Relaxed structures: amorphous Sb22Si16Te62

A learned potential made each cell by melting and quenching, and DFT then relaxed it at 0 K.

A cell of the glass, with its volume free (Sb22Si16Te62), relaxed in r2SCAN+rVV10:
100
Lattice="15.2267 0 0 0 15.2267 0 0 0 15.2267" pbc="T T T"
Te 13.048 9.684 0.122
Te 1.032 6.582 0.362
Sb 8.43 0.238 0.591
Te 14.327 2.563 0.646
Si 11.904 3.393 0.661
Te 8.361 10.923 1.063
Sb 4.779 7.206 1.448
Te 1.561 10.203 1.795
Te 7.405 6.089 1.851
Te 7.2 2.259 2.104
Te 6.326 13.411 2.295
Te 10.384 14.375 2.335
Te 3.142 3.383 2.506
Te 10.829 7.934 2.565
Sb 11.134 10.822 2.631
Sb 4.65 0.734 2.664
Sb 14.495 8.827 2.776
Te 10.84 3.442 2.99
Te 2.106 14.433 3.044
Te 13.615 0.512 3.511
Te 4.863 8.951 3.713
Si 8.467 13.435 3.701
Te 14.678 4.633 3.946
Sb 8.357 7.855 3.896
Si 12.94 2.811 4.262
Si 1.469 3.093 4.324
Si 0.757 0.795 4.377
Te 13.42 10.889 4.365
Te 6.049 4.753 4.755
Sb 3.382 6.793 4.913
Te 9.313 11.358 4.859
Te 0.906 8.351 5.327
Te 8.374 0.105 5.366
Te 1.826 10.961 5.41
Sb 8.713 5.336 5.475
Te 5.132 12.666 5.712
Te 4.389 1.15 5.82
Te 12.152 6.783 6.009
Te 2.106 3.973 6.641
Si 6.235 14.785 6.582
Te 12.183 2.546 6.677
Te 0.704 15.095 6.732
Sb 5.095 3.583 7.273
Te 12.098 13.181 7.382
Te 4.15 7.467 7.545
Si 14.067 1.171 7.805
Sb 13.844 5.305 7.846
Te 7.921 2.523 7.861
Te 6.736 10.029 7.883
Te 8.377 6.641 8.014
Si 4.746 11.569 7.955
Si 10.904 7.174 8.133
Te 2.284 10.966 8.118
Sb 13.161 10.847 8.568
Te 10.586 9.602 8.699
Sb 6.555 0.248 9.14
Te 15.201 7.572 9.096
Si 12.931 14.816 9.095
Te 3.976 1.382 9.175
Sb 2.285 6.058 9.18
Te 0.017 2.67 9.456
Te 9.045 12.764 9.621
Te 11.84 5.597 9.869
Te 11.037 1.024 10
Te 4.866 12.932 10.115
Sb 8.252 4.25 10.182
Te 5.651 5.337 10.215
Sb 6.716 9.247 10.65
Si 7.059 11.832 10.868
Si 14.015 13.946 11.036
Te 3.953 9.876 11.125
Te 1.309 13.735 11.175
Te 12.798 11.726 11.265
Sb 13.268 2.857 11.496
Sb 4.429 3.318 11.809
Te 3.163 7.222 11.816
Sb 9.319 14.606 11.779
Te 6.996 2.13 12.139
Te 0.447 4.333 12.447
Te 9.566 9.601 12.626
Te 13.661 0.424 12.931
Te 8.662 6.009 12.862
Sb 0.484 7.68 12.957
Te 1.158 10.41 13.028
Te 7 12.837 13.19
Si 1.478 14.151 13.716
Te 10.91 13.372 13.812
Si 9.099 11.626 14.019
Te 2.156 1.314 14.204
Te 10.285 2.099 14.432
Sb 7.407 3.976 14.432
Te 4.581 4.519 14.468
Te 5.532 8.817 14.506
Te 3.511 12.885 14.542
Si 14.684 4.788 14.704
Te 12.278 5.598 14.68
Sb 4.635 0.251 14.936
Sb 8.324 8.182 14.851
Te 14.719 13.402 15.122
Si 15.205 10.915 15.184

A cell of the glass, with its volume free (Sb22Si16Te62), relaxed in r2SCAN+rVV10:
100
Lattice="15.3385 0 0 0 15.3385 0 0 0 15.3385" pbc="T T T"
Sb 7.012 7.049 0.235
Te 15.08 1.104 0.28
Te 12.179 10.121 0.494
Si 3.391 4.329 0.556
Sb 3.511 10.932 0.62
Te 13.74 14.001 0.775
Te 3.481 13.725 0.984
Te 3.49 6.871 1.084
Te 11.013 1.345 1.501
Si 10.055 3.686 1.625
Te 14.621 7.202 1.722
Sb 7.17 12.294 1.775
Sb 11.78 7.26 1.881
Te 7.519 3.64 1.95
Sb 14.661 4.408 1.96
Te 4.038 2.548 2.201
Te 1.248 10.37 2.223
Sb 9.152 10.314 2.78
Te 7.521 7.892 2.852
Sb 13.222 10.781 3.049
Te 5.166 10.87 3.224
Te 11.268 12.876 3.168
Te 11.169 4.907 3.51
Te 7.845 14.343 3.61
Sb 3.16 12.86 3.702
Te 1.158 5.004 4.021
Te 0.946 0.793 4.078
Si 2.412 2.841 4.154
Te 11.736 8.699 4.313
Sb 2.672 8.705 4.623
Te 5.03 5.653 4.811
Te 4.739 14.712 5.169
Te 8.182 10.496 5.447
Te 8.388 2.886 5.48
Te 15.216 9.099 5.545
Te 15.311 13.034 5.541
Si 8.62 12.946 5.588
Si 10.932 13.034 5.645
Sb 7.593 5.799 6.113
Te 11.501 0.04 6.423
Te 3.503 2.768 6.433
Sb 2.323 0.128 6.468
Te 3.387 10.78 6.496
Te 3.16 6.576 6.628
Si 0.929 11.131 6.837
Te 11.938 11.202 7.035
Te 15.063 7.128 7.508
Te 10.817 7.401 7.483
Sb 7.115 1.954 7.724
Sb 15.166 2.205 7.771
Te 7.783 13.893 7.784
Te 12.696 3.517 7.893
Te 6.663 8.274 7.869
Sb 13.688 13.281 8.049
Si 10.043 14.943 8.491
Te 7.121 4.697 8.662
Si 12.91 7.367 8.889
Sb 1.301 4.351 9.026
Te 0.259 11.391 9.221
Sb 4.791 6.786 9.425
Te 9.312 1.709 9.565
Te 3.673 14.07 9.628
Sb 9.088 7.105 9.745
Si 12.966 5.187 9.794
Te 15.098 0.511 10.062
Te 3.281 2.814 10.247
Te 2.603 8.545 10.23
Te 11.388 13.652 10.211
Sb 9.044 11.687 10.291
Sb 12.851 9.59 10.389
Te 6.052 10.968 10.587
Si 2.216 0.541 10.669
Te 10.913 5.312 11.201
Te 14.932 4.646 11.264
Te 10.175 9.331 11.533
Te 6.468 6.927 11.848
Sb 4.359 13.459 12.302
Te 7.096 15.299 12.312
Si 5.765 9.26 12.404
Te 13.67 12.362 12.428
Te 14.226 8.316 12.487
Si 3.428 9.139 12.518
Te 12.15 0.782 12.862
Sb 8.088 12.634 12.88
Te 2.279 11.341 13.048
Te 2.437 0.075 13.115
Te 8.792 3.174 13.267
Te 4.943 3.965 13.933
Te 2.362 7.248 13.857
Si 12.382 13.88 13.981
Sb 14.624 10.457 14.323
Te 12.699 4.392 14.388
Te 9.671 7.015 14.445
Te 6.937 9.784 14.605
Si 10.203 4.597 14.831
Te 10.103 13.082 14.789
Te 6.549 0.293 15.026
Si 12.72 1.924 15.043
Si 6.96 2.789 14.958
Te 1.032 4.006 14.985

A cell of the glass, with its volume free (Sb22Si16Te62), relaxed in r2SCAN+rVV10:
100
Lattice="15.1533 0 0 0 15.1533 0 0 0 15.1533" pbc="T T T"
Te 3.634 3.129 0.015
Te 3.236 13.565 0.139
Sb 6.073 13.216 0.306
Te 13.89 6.807 0.411
Si 4.959 8.976 0.372
Si 13.956 4.288 0.714
Te 11.587 3.453 0.795
Te 2.727 5.621 0.82
Te 8.677 10.604 0.773
Sb 10.57 8.467 0.86
Te 2.484 9.21 0.98
Te 13.567 14.689 1.489
Te 9.454 0.353 1.909
Sb 5.646 3.493 1.96
Sb 2.97 0.615 2.149
Si 11.823 1.278 2.12
Te 8.133 6.707 2.193
Te 5.831 0.658 2.353
Te 13.51 10.267 2.445
Sb 6.504 9.167 2.541
Te 14.947 3.197 2.758
Sb 0.716 11.965 2.848
Si 1.788 4.697 2.939
Te 4.977 11.914 3.278
Si 2.412 8.498 3.459
Si 14.209 13.78 3.84
Te 0.7 6.712 4.023
Te 4.608 7.432 4.014
Te 3.475 3.219 4.131
Si 9.434 1.173 4.316
Te 2.874 13.855 4.265
Te 11.895 1.705 4.626
Te 7.925 3.178 4.662
Si 12.549 10.488 4.749
Te 10.188 9.551 4.849
Te 11.377 5.577 5.046
Te 1.631 10.374 5.013
Te 0.429 0.302 5.156
Te 12.389 12.934 5.384
Sb 6.594 11.441 5.677
Te 8.691 14.457 5.833
Si 11.394 7.775 6.253
Sb 6.249 0.517 6.388
Te 13.674 8.817 6.362
Sb 2.973 5.389 6.639
Te 7.171 7.666 6.563
Sb 9.279 4.69 6.744
Sb 4.868 9.318 6.795
Te 14.462 3.93 7.191
Te 1.247 13.205 7.295
Te 5.373 13.188 7.479
Te 10.542 2.438 7.776
Te 5.381 4.855 8.03
Si 1.634 3.708 8.129
Te 1.75 7.553 8.082
Te 9.001 11.11 8.081
Te 2.783 1.45 8.235
Si 8.446 8.671 8.484
Te 10.601 7.313 8.656
Sb 13.984 6.065 8.919
Te 13.54 0.49 8.981
Te 2.221 11.126 8.972
Te 6.757 1.191 9.16
Si 4.747 2.697 9.225
Te 13.223 11.597 9.204
Si 14.869 13.534 9.288
Te 5.036 9.875 9.728
Te 9.967 14.295 9.848
Sb 7.743 12.532 10.243
Sb 3.258 6.775 10.347
Sb 15.036 9.824 10.513
Sb 10.182 2.82 10.571
Te 1.579 4.433 10.571
Te 7.18 8.243 10.633
Te 8.285 4.895 10.755
Te 12.416 4.624 10.935
Te 3.598 13.507 10.959
Si 1.093 13.455 11.264
Sb 14.121 2.112 11.49
Sb 12.163 13.711 11.579
Te 4.427 3.244 11.694
Te 12.606 8.645 12.003
Te 9.337 10.806 11.968
Sb 7.309 2.606 12.151
Te 1.896 7.925 12.561
Te 0.323 11.545 12.7
Sb 14.583 6.325 12.809
Te 0.768 0.128 13.001
Sb 3.817 0.3 13.032
Te 12.084 0.977 13.126
Te 6.839 14.637 13.135
Te 9.764 7.014 13.666
Si 7.75 9.455 13.666
Te 5.361 10.839 13.79
Sb 10.658 12.5 13.799
Te 0.214 3.569 13.919
Te 5.475 6.912 14.058
Te 12.451 10.223 14.319
Te 7.857 3.535 14.884
Si 7.743 6.088 14.917

A cell of the glass, with its volume free (Sb22Si16Te62), relaxed in r2SCAN+rVV10:
100
Lattice="15.3373 0 0 0 15.3373 0 0 0 15.3373" pbc="T T T"
Te 0.664 0.243 0.061
Sb 2.567 2.285 0.202
Te 7.857 9.205 0.238
Te 6.771 12.87 0.439
Te 11.636 3.159 0.472
Si 9.947 5.062 0.817
Te 7.444 4.563 1.026
Sb 6.562 0.313 1.076
Te 10.448 14.344 1.362
Te 11.318 9.822 1.659
Te 0.898 4.185 1.904
Sb 12.948 7.33 2.028
Te 2.699 13.382 2.102
Te 13.906 13.106 2.154
Te 4.16 1.876 2.447
Sb 13.48 4.296 2.358
Te 4.155 6.121 2.489
Sb 8.767 12.405 2.458
Si 7.002 8.659 2.598
Si 6.655 6.311 2.72
Te 10.454 6.302 2.921
Te 0.88 9.707 2.887
Te 4.903 9.929 3.164
Si 0.732 12.214 3.164
Si 12.665 11.17 3.306
Te 9.496 1.846 3.608
Sb 6.945 2.911 4.297
Si 14.204 9.769 4.429
Sb 3.408 14.939 4.391
Te 0.86 0.915 4.473
Te 8.545 9.378 4.504
Te 7.25 13.649 4.53
Sb 12.464 14.79 4.703
Te 13.191 2.944 4.809
Te 13.228 7.531 4.893
Te 7.506 5.627 5.02
Te 11.167 12.23 5.009
Sb 4.242 6.831 5.235
Sb 6.404 11.08 5.373
Si 0.609 12.589 5.494
Sb 1.308 4.23 5.595
Te 1.452 7.041 5.553
Si 14.865 14.623 5.893
Si 9.701 1.894 6.097
Te 4.122 4.112 6.12
Te 2.996 12.601 6.229
Te 10.944 4.105 6.646
Te 14.741 10.73 6.691
Te 7.318 1.786 6.883
Te 10.969 15.308 7.162
Te 11.157 8.417 7.685
Te 3.351 1.23 7.857
Sb 13.17 2.06 7.915
Sb 8.322 8.274 8.057
Te 15.191 4.41 8.237
Te 8.556 11.171 8.219
Te 8.739 4.882 8.443
Te 14.874 15.016 8.385
Te 5.177 9.366 8.837
Te 5.646 13.736 8.754
Sb 2.792 14.032 9.046
Te 4.336 5.502 9.268
Te 12.535 12.401 9.525
Si 6.417 11.482 9.565
Sb 11.144 9.969 10.086
Sb 10.623 6.023 10.21
Sb 3.551 2.413 10.44
Te 12.22 2.424 10.512
Te 1.87 10.657 10.455
Te 6.688 1.873 10.609
Te 8.928 14.113 10.745
Te 0.703 3.727 10.798
Te 13.517 8.498 10.763
Sb 6.736 4.803 10.947
Te 8.558 7.887 10.891
Si 3.833 9.189 10.963
Sb 14.732 1.237 11.38
Si 11.125 13.221 11.436
Te 3.123 6.809 11.453
Te 2.512 0.031 11.684
Te 6.861 11.569 12.067
Te 9.692 4.372 12.427
Si 5.004 10.013 12.844
Si 1.363 10.797 12.923
Te 14.965 12.585 12.972
Si 6.217 1.928 13.101
Te 10.537 11.189 13.086
Te 12.055 14.8 13.184
Te 5.038 4.142 13.288
Si 13.641 8.761 13.251
Te 14.73 2.306 13.996
Te 0.746 8.558 13.951
Sb 9.343 14.038 14.039
Sb 10.016 6.644 14.066
Te 5.821 7.944 14.109
Te 4.736 0.167 14.183
Te 12.857 6.492 14.176
Te 3.431 11.44 14.233
Te 8.423 1.59 14.353
Sb 13.025 11.06 14.484

A cell of the glass, with its volume free (Sb22Si16Te62), relaxed in r2SCAN+rVV10:
100
Lattice="15.2652 0 0 0 15.2652 0 0 0 15.2652" pbc="T T T"
Sb 4.199 1.597 0.738
Si 13.268 1.374 0.845
Te 6.578 10.31 0.799
Si 3.073 5.179 0.886
Si 1.696 0.7 0.999
Te 4.454 7.322 0.952
Te 11.996 3.517 1.109
Te 0.646 5.722 1.177
Si 8.651 11.665 1.172
Te 1.51 13.467 1.165
Sb 11.473 8.797 1.308
Te 8.66 6.365 1.49
Te 7.889 14.085 1.687
Te 0.373 10.121 1.844
Sb 12.914 11.256 1.967
Sb 3.973 12.656 2.445
Si 6.305 6.484 2.458
Te 10.394 14.918 2.61
Te 6.119 3.998 2.768
Te 13.824 0.1 2.945
Te 0.726 1.883 3.069
Te 3.363 3.962 3.11
Te 9.871 10.61 3.103
Sb 13.449 4.291 3.543
Te 3.937 15.214 3.625
Si 9.572 5.778 3.791
Te 11.912 6.644 3.98
Sb 15.216 8.024 3.989
Sb 9.392 3.157 4.226
Te 6.231 7.929 4.541
Te 6.642 12.049 4.599
Te 2.683 11.463 4.707
Te 2.559 7.971 5.06
Sb 6.269 14.818 5.161
Te 11.934 2.733 5.364
Si 8.401 7.024 5.412
Te 14.126 10.229 5.415
Te 0.366 14.634 5.79
Sb 2.074 5.35 6.021
Te 11.963 13.278 6.146
Te 14.606 5.869 6.183
Si 4.692 11.741 6.194
Te 9.686 14.814 6.285
Te 3.851 2.151 6.471
Te 7.891 3.236 6.66
Te 9.875 8.676 6.659
Si 8.339 5.624 7.262
Si 13.746 14.582 7.438
Te 4.912 13.939 7.504
Sb 13.521 8.645 7.645
Te 0.141 2.674 7.81
Te 4.607 9.824 7.821
Te 10.708 6.295 7.926
Sb 2.063 0.45 8.068
Si 13.398 1.339 8.677
Te 11.253 2.711 8.671
Te 8.333 11.411 8.704
Sb 8.481 14.212 8.849
Sb 4.694 3.355 8.897
Te 2.845 5.664 8.881
Te 12.232 10.845 8.946
Te 6.692 6.393 8.977
Te 0.735 8.856 8.999
Te 15.207 13.23 8.974
Si 6.014 10.933 9.647
Te 13.696 5.535 10.11
Te 10.941 14.201 10.213
Sb 0.914 4.105 10.421
Te 3.284 1.676 10.64
Te 4.84 12.881 10.756
Si 15.012 7.521 10.895
Te 13.954 1.245 11.155
Sb 8.361 6.971 11.236
Te 11.324 9.426 11.155
Sb 10.779 1.63 11.281
Te 7.671 1.795 11.309
Te 5.98 9.2 11.506
Sb 14.235 13.602 11.63
Sb 2.39 11.351 11.704
Te 10.223 4.838 12.125
Te 1.698 6.679 12.238
Si 13.541 8.8 12.201
Te 1.641 13.994 12.433
Te 8.589 12.49 12.591
Si 8.098 3.775 12.944
Te 6.435 5.659 12.872
Te 14.893 10.716 13.084
Sb 5.875 11.385 13.495
Sb 7.681 0.155 13.847
Te 3.59 3.741 14.154
Te 9.924 9.135 14.2
Te 3.207 10.461 14.243
Te 4.899 14.769 14.175
Te 13.247 7.31 14.251
Te 15.233 1.444 14.5
Si 9.93 11.624 14.483
Sb 12.446 12.485 14.601
Sb 0.687 8.158 14.805
Te 8.134 2.68 15.188
Te 11.326 15.116 15.206

A cell of the glass, with its volume free (Sb22Si16Te62), relaxed in r2SCAN+rVV10:
100
Lattice="15.3628 0 0 0 15.3628 0 0 0 15.3628" pbc="T T T"
Te 1.219 14.703 0.038
Te 15.073 10.048 0.391
Sb 3.337 4.654 0.53
Te 9.165 7.374 0.912
Te 10.903 3.661 1.192
Te 7.723 11.055 1.407
Si 14.413 5.262 1.458
Te 5.432 6.115 1.73
Sb 4.234 8.814 1.668
Si 5.458 1.871 1.856
Te 1.193 6.544 1.937
Te 12.816 13.902 1.946
Si 15.34 13.767 1.961
Te 5.765 14.74 2.121
Si 0.56 11.535 2.2
Si 10.709 5.899 2.301
Te 3.08 11.758 2.362
Te 12.955 7.071 2.452
Te 3.128 2.403 2.818
Te 14.746 3.162 2.814
Te 7.366 2.889 3.089
Te 9.983 10.851 3.287
Sb 12.067 2.266 3.354
Te 6.232 9.775 3.397
Te 9.744 14.979 3.928
Te 0.565 14.719 4.286
Te 14.982 10.653 4.368
Sb 7.013 0.201 4.53
Sb 1.492 5.305 4.525
Si 10.119 5.896 4.565
Te 7.646 6.291 4.771
Te 2.858 7.768 4.948
Si 9.398 12.634 4.878
Te 3.909 1.579 5.379
Te 11.091 3.775 5.538
Si 0.743 12.542 5.599
Sb 5.188 4.103 5.729
Te 11.123 7.901 5.685
Te 7.038 12.723 5.727
Te 14.456 6.02 5.951
Te 3.072 11.68 6.111
Sb 8.424 8.529 6.268
Te 12.608 0.183 6.748
Te 0.712 2.098 6.714
Te 10.704 12.127 7.016
Sb 9.837 0.895 7.163
Te 7.165 2.996 7.417
Si 3.164 7.237 7.377
Te 5.175 8.746 7.54
Te 4.021 13.87 7.541
Si 3.714 4.971 7.769
Te 15.264 12.381 7.982
Sb 13.727 2.547 8.305
Si 15.095 6.413 8.348
Sb 8.733 13.7 8.321
Si 2.134 3.353 8.401
Te 8.7 7.037 8.825
Te 1.338 8.29 8.854
Sb 1.728 14.907 8.996
Sb 13 13.934 9.083
Te 12.679 6.406 9.193
Te 10.291 2.444 9.575
Te 7.686 10.772 9.597
Te 3.52 1.714 9.709
Sb 7.435 4.486 9.789
Te 0.386 4.456 9.889
Te 4.735 5.289 10.088
Sb 6.383 8.295 10.065
Te 11.852 10.554 10.145
Te 14.262 0.774 10.435
Sb 5.583 12.38 10.685
Si 12.236 8.171 10.907
Te 10.327 13.857 10.876
Te 6.926 0.897 11.225
Te 3.914 10.176 11.195
Si 9.457 0.784 11.304
Sb 1.298 11.487 11.513
Te 2.439 14.036 11.668
Te 10.111 7.401 12.049
Si 12.684 10.813 12.541
Te 14.11 8.664 12.553
Te 13.979 12.956 12.817
Te 6.367 6.416 12.999
Te 7.283 12.389 13.019
Te 9.64 3.996 13.065
Te 2.82 5.579 13.28
Si 10.062 1.566 13.419
Te 0.855 3.642 13.681
Sb 6.442 14.957 13.746
Sb 1.985 10.175 14.013
Te 12.474 1.224 14.085
Te 13.939 5.013 14.365
Te 10.939 10.652 14.385
Sb 11.412 7.837 14.525
Sb 11.888 13.88 14.628
Te 5.298 2.661 14.798
Te 5.495 10.18 14.888
Sb 7.452 4.852 14.991
Sb 3.336 12.507 15.031
Te 8.784 0.3 15.19
